Relaxed structures from a DFT study of MoO adsorbed on Mo(321) precovered with 16.2 Si per nm²

They can include metastable forms and reference structures, such as a clean host or a free molecule. Learned potentials proposed many of the starting structures, and made any amorphous part.

A slab (Mo67OSi18), relaxed in rev-vdW-DF2 with the first 30 atoms held:
86
Lattice="9.9571 0 0 -1.9914 11.1768 0 0 0 25" pbc="T T F"
Mo 0 0 6
Mo 7.966 1.863 6
Mo 5.974 3.726 6
Mo 3.983 5.588 6
Mo 1.991 7.451 6
Mo 0 9.314 6
Mo 2.987 0.532 6.841
Mo 0.996 2.395 6.841
Mo 8.961 4.258 6.841
Mo 6.97 6.121 6.841
Mo 4.978 7.983 6.841
Mo 2.987 9.846 6.841
Mo 5.974 1.065 7.683
Mo 3.983 2.927 7.683
Mo 1.991 4.79 7.683
Mo 0 6.653 7.683
Mo 7.966 8.516 7.683
Mo 5.974 10.379 7.683
Mo 8.961 1.597 8.525
Mo 6.97 3.46 8.525
Mo 4.978 5.322 8.525
Mo 2.987 7.185 8.525
Mo 0.996 9.048 8.525
Mo -0.996 10.911 8.525
Mo 3.983 0.266 9.366
Mo 1.991 2.129 9.366
Mo 0 3.992 9.366
Mo 7.966 5.854 9.366
Mo 5.974 7.717 9.366
Mo 3.983 9.58 9.366
Mo 6.975 0.808 10.183
Mo 4.979 2.66 10.178
Mo 2.987 4.524 10.188
Mo 1.003 6.385 10.239
Mo -0.993 8.239 10.205
Mo 6.975 10.112 10.187
Mo 3.999 6.922 11.033
Mo 0.035 10.623 11.042
Mo 0.055 1.313 11.055
Mo 8.004 3.187 11.055
Mo 6.028 5.046 11.059
Mo 2.017 8.78 11.052
Mo 3.014 1.827 11.896
Mo 1.016 3.711 11.916
Mo -0.978 5.553 11.93
Mo 6.997 7.429 11.868
Mo 4.999 9.306 11.869
Mo 3.016 11.164 11.888
Mo 3.974 4.259 12.646
Mo 7.982 0.514 12.655
Mo 5.99 2.411 12.679
Mo 0.014 7.97 12.722
Mo 7.951 9.817 12.717
Mo 2.018 6.098 12.758
Mo 8.976 2.891 13.528
Mo 4.997 6.622 13.464
Mo 1.012 1.008 13.584
Mo 3.057 8.52 13.587
Mo 1.05 10.362 13.596
Mo 6.992 4.743 13.701
Mo 8 7.226 14.331
Mo 4.016 1.613 14.374
Mo 2.068 3.44 14.412
Mo 5.966 9.008 14.415
Mo 4.057 11.06 14.377
Mo 0.055 5.289 14.527
Si 8.887 0.255 14.977
Si 4.794 4.067 14.965
Si 1.07 7.688 14.969
Si -0.907 9.644 15.03
Si 6.717 2.296 15.15
Si 3.633 7.076 15.639
Si 6.017 6.418 15.767
Si 0.513 2.069 15.951
Si 8.669 3.541 15.996
Si 1.887 10.729 15.973
Si 2.252 5.203 16.285
Si 3.89 9.35 16.311
Si 8.368 5.896 16.535
Si 2.745 1.62 16.648
Si 7.637 8.548 16.609
Mo 6.394 4.241 16.852
Si 5.998 10.335 16.902
Si 0.591 6.691 17.08
Si 3.75 3.63 17.313
O 5.095 3.832 18.272

A slab (Mo67OSi18), relaxed in rev-vdW-DF2 with the first 30 atoms held:
86
Lattice="9.9571 0 0 -1.9914 11.1768 0 0 0 25" pbc="T T F"
Mo 0 0 6
Mo 7.966 1.863 6
Mo 5.974 3.726 6
Mo 3.983 5.588 6
Mo 1.991 7.451 6
Mo 0 9.314 6
Mo 2.987 0.532 6.841
Mo 0.996 2.395 6.841
Mo 8.961 4.258 6.841
Mo 6.97 6.121 6.841
Mo 4.978 7.983 6.841
Mo 2.987 9.846 6.841
Mo 5.974 1.065 7.683
Mo 3.983 2.927 7.683
Mo 1.991 4.79 7.683
Mo 0 6.653 7.683
Mo 7.966 8.516 7.683
Mo 5.974 10.379 7.683
Mo 8.961 1.597 8.525
Mo 6.97 3.46 8.525
Mo 4.978 5.322 8.525
Mo 2.987 7.185 8.525
Mo 0.996 9.048 8.525
Mo -0.996 10.911 8.525
Mo 3.983 0.266 9.366
Mo 1.991 2.129 9.366
Mo 0 3.992 9.366
Mo 7.966 5.854 9.366
Mo 5.974 7.717 9.366
Mo 3.983 9.58 9.366
Mo 6.965 0.803 10.19
Mo 4.975 2.651 10.182
Mo 2.99 4.526 10.19
Mo 1.004 6.395 10.224
Mo -0.989 8.241 10.196
Mo 6.972 10.125 10.188
Mo 0.047 1.323 11.041
Mo 8.001 3.172 11.049
Mo 6.019 5.035 11.041
Mo 4.002 6.919 11.034
Mo 2.02 8.782 11.054
Mo 0.037 10.64 11.068
Mo 3.001 1.839 11.934
Mo 1.002 3.718 11.891
Mo -0.979 5.559 11.909
Mo 6.995 7.427 11.854
Mo 5.005 9.307 11.879
Mo 3.003 11.169 11.927
Mo 7.995 0.524 12.665
Mo 5.974 2.393 12.7
Mo 3.996 4.239 12.654
Mo 2.008 6.118 12.744
Mo 0.004 7.959 12.72
Mo 7.94 9.807 12.651
Mo 5.012 6.609 13.448
Mo 9.009 2.939 13.542
Mo 7.009 4.738 13.569
Mo 3.105 8.505 13.591
Mo 1.024 10.33 13.596
Mo 0.991 1.05 13.709
Mo 2.059 3.619 14.317
Mo 7.906 7.141 14.364
Mo 4.068 11.009 14.375
Mo 3.91 1.607 14.539
Mo 6.05 8.989 14.451
Mo 0 5.358 14.557
Si 1.136 7.713 14.948
Si -1.079 9.635 14.887
Si 8.819 0.25 14.999
Si 4.867 3.932 15.006
Si 6.754 2.154 15.103
Si 3.724 7.038 15.673
Si 5.908 5.973 15.797
Si 0.509 2.46 15.915
Si 2.208 10.344 15.901
Si 2.087 0.5 16.044
Si 8.389 3.534 16.069
Si 2.168 5.296 16.253
Si 4.27 9.222 16.362
Si 8.186 5.835 16.632
Si 2.917 2.922 16.716
Si 7.861 8.398 16.686
Si 6.299 10.244 17.019
Si 0.415 6.708 17.055
Mo 0.244 9.383 17.175
O 0.289 9.731 18.834

A slab (Mo67OSi18), relaxed in rev-vdW-DF2 with the first 30 atoms held:
86
Lattice="9.9571 0 0 -1.9914 11.1768 0 0 0 25" pbc="T T F"
Mo 0 0 6
Mo 7.966 1.863 6
Mo 5.974 3.726 6
Mo 3.983 5.588 6
Mo 1.991 7.451 6
Mo 0 9.314 6
Mo 2.987 0.532 6.841
Mo 0.996 2.395 6.841
Mo 8.961 4.258 6.841
Mo 6.97 6.121 6.841
Mo 4.978 7.983 6.841
Mo 2.987 9.846 6.841
Mo 5.974 1.065 7.683
Mo 3.983 2.927 7.683
Mo 1.991 4.79 7.683
Mo 0 6.653 7.683
Mo 7.966 8.516 7.683
Mo 5.974 10.379 7.683
Mo 8.961 1.597 8.525
Mo 6.97 3.46 8.525
Mo 4.978 5.322 8.525
Mo 2.987 7.185 8.525
Mo 0.996 9.048 8.525
Mo -0.996 10.911 8.525
Mo 3.983 0.266 9.366
Mo 1.991 2.129 9.366
Mo 0 3.992 9.366
Mo 7.966 5.854 9.366
Mo 5.974 7.717 9.366
Mo 3.983 9.58 9.366
Mo 6.966 0.792 10.173
Mo 4.973 2.659 10.174
Mo 2.987 4.525 10.197
Mo 1.016 6.376 10.215
Mo -0.991 8.239 10.18
Mo 6.971 10.108 10.18
Mo 7.99 3.184 11.048
Mo 2.04 8.775 11.041
Mo 0.039 1.335 11.052
Mo 6.017 5.051 11.06
Mo 4.033 6.906 11.068
Mo 0.04 10.635 11.052
Mo 2.996 1.833 11.92
Mo 1 3.702 11.886
Mo -0.977 5.553 11.905
Mo 7.017 7.414 11.921
Mo 5.019 9.278 11.894
Mo 2.992 11.147 11.919
Mo 7.958 0.504 12.639
Mo 5.953 2.386 12.612
Mo 0.037 7.953 12.625
Mo 7.976 9.835 12.621
Mo 3.988 4.24 12.658
Mo 2.037 6.099 12.761
Mo 1.022 1.077 13.639
Mo 8.909 2.872 13.585
Mo 5.063 6.602 13.626
Mo 3.065 8.469 13.58
Mo 1.035 10.313 13.597
Mo 7.01 4.767 13.662
Mo 2.055 3.524 14.389
Mo 0.043 5.26 14.402
Mo 6.032 9.053 14.41
Mo 3.996 10.986 14.378
Mo 3.977 1.64 14.492
Mo 8.131 7.329 14.454
Si 8.834 0.373 14.946
Si 0.986 7.678 14.897
Si -1.168 9.904 14.93
Si 6.605 2.193 15.001
Si 4.856 4.101 15
Si 3.505 6.966 15.654
Si 0.168 2.715 15.819
Si 2.058 10.703 15.974
Si 7.912 5.302 16.148
Si 6.072 6.892 16.14
Si 4.112 9.184 16.192
Si 2.15 1.499 16.294
Si 1.906 5.328 16.297
Si 7.972 2.998 16.725
Mo 0.049 8.969 16.711
Si 3.454 3.474 16.826
Si 7.507 8.719 16.793
Si -0.135 6.481 16.878
Si 5.932 10.56 16.894
O 1.511 10.085 17.426

A slab (Mo67OSi18), relaxed in rev-vdW-DF2 with the first 30 atoms held:
86
Lattice="9.9571 0 0 -1.9914 11.1768 0 0 0 25" pbc="T T F"
Mo 0 0 6
Mo 7.966 1.863 6
Mo 5.974 3.726 6
Mo 3.983 5.588 6
Mo 1.991 7.451 6
Mo 0 9.314 6
Mo 2.987 0.532 6.841
Mo 0.996 2.395 6.841
Mo 8.961 4.258 6.841
Mo 6.97 6.121 6.841
Mo 4.978 7.983 6.841
Mo 2.987 9.846 6.841
Mo 5.974 1.065 7.683
Mo 3.983 2.927 7.683
Mo 1.991 4.79 7.683
Mo 0 6.653 7.683
Mo 7.966 8.516 7.683
Mo 5.974 10.379 7.683
Mo 8.961 1.597 8.525
Mo 6.97 3.46 8.525
Mo 4.978 5.322 8.525
Mo 2.987 7.185 8.525
Mo 0.996 9.048 8.525
Mo -0.996 10.911 8.525
Mo 3.983 0.266 9.366
Mo 1.991 2.129 9.366
Mo 0 3.992 9.366
Mo 7.966 5.854 9.366
Mo 5.974 7.717 9.366
Mo 3.983 9.58 9.366
Mo 6.973 0.794 10.183
Mo 4.978 2.662 10.18
Mo 2.983 4.525 10.187
Mo 0.996 6.386 10.191
Mo -0.999 8.25 10.197
Mo 6.964 10.107 10.209
Mo 7.995 3.186 11.048
Mo 6.022 5.046 11.035
Mo 0.012 10.637 11.026
Mo 0.038 1.309 11.053
Mo 4.015 6.92 11.072
Mo 2.037 8.768 11.055
Mo 3.004 1.847 11.899
Mo 0.998 3.708 11.878
Mo -0.982 5.574 11.914
Mo 6.999 7.437 11.938
Mo 4.989 9.284 11.916
Mo 3.025 11.149 11.859
Mo 7.969 0.521 12.677
Mo 5.967 2.381 12.658
Mo 4.017 4.249 12.652
Mo 1.991 6.107 12.709
Mo 0.009 7.972 12.667
Mo 7.975 9.831 12.739
Mo 1.06 10.393 13.432
Mo 8.965 2.868 13.542
Mo 5.021 6.601 13.518
Mo 7.031 4.768 13.606
Mo 1.042 1.065 13.656
Mo 3.01 8.43 13.764
Mo 3.965 10.957 14.349
Mo 4.023 1.592 14.425
Mo 2.091 3.501 14.354
Mo 0.008 5.193 14.486
Mo 8.084 7.338 14.532
Mo 5.936 9.029 14.487
Si 8.924 0.275 14.94
Si 4.99 3.919 14.95
Si 0.835 7.624 14.924
Si -0.759 9.848 15.045
Si 6.807 2.046 15.055
Si 2.641 5.862 15.173
Si 1.889 10.111 15.79
Si 0.258 2.703 15.857
Si 6.421 5.878 15.857
Si 4.503 7.291 15.902
Si 8.124 3.787 16.031
Si 2.253 1.388 16.246
Si 4.163 9.572 16.451
Si 7.667 8.962 16.591
Si 3.445 3.465 16.689
Si -0.212 6.135 16.794
Mo 2.286 7.779 16.826
Si 6.165 10.718 17.035
Si 7.675 6.856 17.601
O 1.014 6.65 17.813

A slab (Mo67OSi18), relaxed in rev-vdW-DF2 with the first 30 atoms held:
86
Lattice="9.9571 0 0 -1.9914 11.1768 0 0 0 25" pbc="T T F"
Mo 0 0 6
Mo 7.966 1.863 6
Mo 5.974 3.726 6
Mo 3.983 5.588 6
Mo 1.991 7.451 6
Mo 0 9.314 6
Mo 2.987 0.532 6.841
Mo 0.996 2.395 6.841
Mo 8.961 4.258 6.841
Mo 6.97 6.121 6.841
Mo 4.978 7.983 6.841
Mo 2.987 9.846 6.841
Mo 5.974 1.065 7.683
Mo 3.983 2.927 7.683
Mo 1.991 4.79 7.683
Mo 0 6.653 7.683
Mo 7.966 8.516 7.683
Mo 5.974 10.379 7.683
Mo 8.961 1.597 8.525
Mo 6.97 3.46 8.525
Mo 4.978 5.322 8.525
Mo 2.987 7.185 8.525
Mo 0.996 9.048 8.525
Mo -0.996 10.911 8.525
Mo 3.983 0.266 9.366
Mo 1.991 2.129 9.366
Mo 0 3.992 9.366
Mo 7.966 5.854 9.366
Mo 5.974 7.717 9.366
Mo 3.983 9.58 9.366
Mo 6.973 0.805 10.183
Mo 4.979 2.658 10.182
Mo 2.984 4.522 10.184
Mo 1.004 6.387 10.243
Mo -0.993 8.243 10.206
Mo 6.975 10.113 10.186
Mo 8.005 3.181 11.048
Mo 6.024 5.042 11.048
Mo 3.993 6.919 11.031
Mo 0.032 10.625 11.04
Mo 0.053 1.312 11.059
Mo 2.017 8.781 11.055
Mo 3.01 1.826 11.909
Mo 1.009 3.714 11.924
Mo -0.974 5.56 11.921
Mo 6.988 7.436 11.861
Mo 4.997 9.306 11.873
Mo 3.016 11.172 11.896
Mo 7.987 0.512 12.649
Mo 3.961 4.254 12.621
Mo 5.989 2.393 12.692
Mo 0.007 7.97 12.724
Mo 7.951 9.813 12.719
Mo 2.015 6.092 12.771
Mo 8.979 2.882 13.533
Mo 4.988 6.618 13.453
Mo 1.015 1.008 13.6
Mo 7.02 4.751 13.612
Mo 3.049 8.516 13.58
Mo 1.057 10.365 13.584
Mo 7.963 7.216 14.341
Mo 3.999 1.622 14.439
Mo 2.047 3.398 14.448
Mo 5.948 8.996 14.43
Mo 4.066 11.073 14.387
Mo 0.031 5.305 14.525
Si 4.926 4.067 14.854
Si 8.867 0.236 14.975
Si 1.068 7.687 14.971
Si -0.888 9.632 15.014
Si 6.712 2.272 15.211
Si 3.612 7.068 15.623
Si 5.967 6.387 15.786
Si 1.948 10.645 15.942
Si 0.443 2.013 15.966
Si 8.678 3.563 15.998
Si 2.154 5.234 16.212
Si 3.946 9.316 16.327
Si 8.354 5.943 16.543
Si 7.669 8.569 16.6
Si 2.641 1.384 16.677
Si 3.696 3.465 16.846
Si 6.019 10.333 16.939
Mo 6.477 4.221 17.03
Si 0.575 6.713 17.104
O 6.35 3.925 18.706
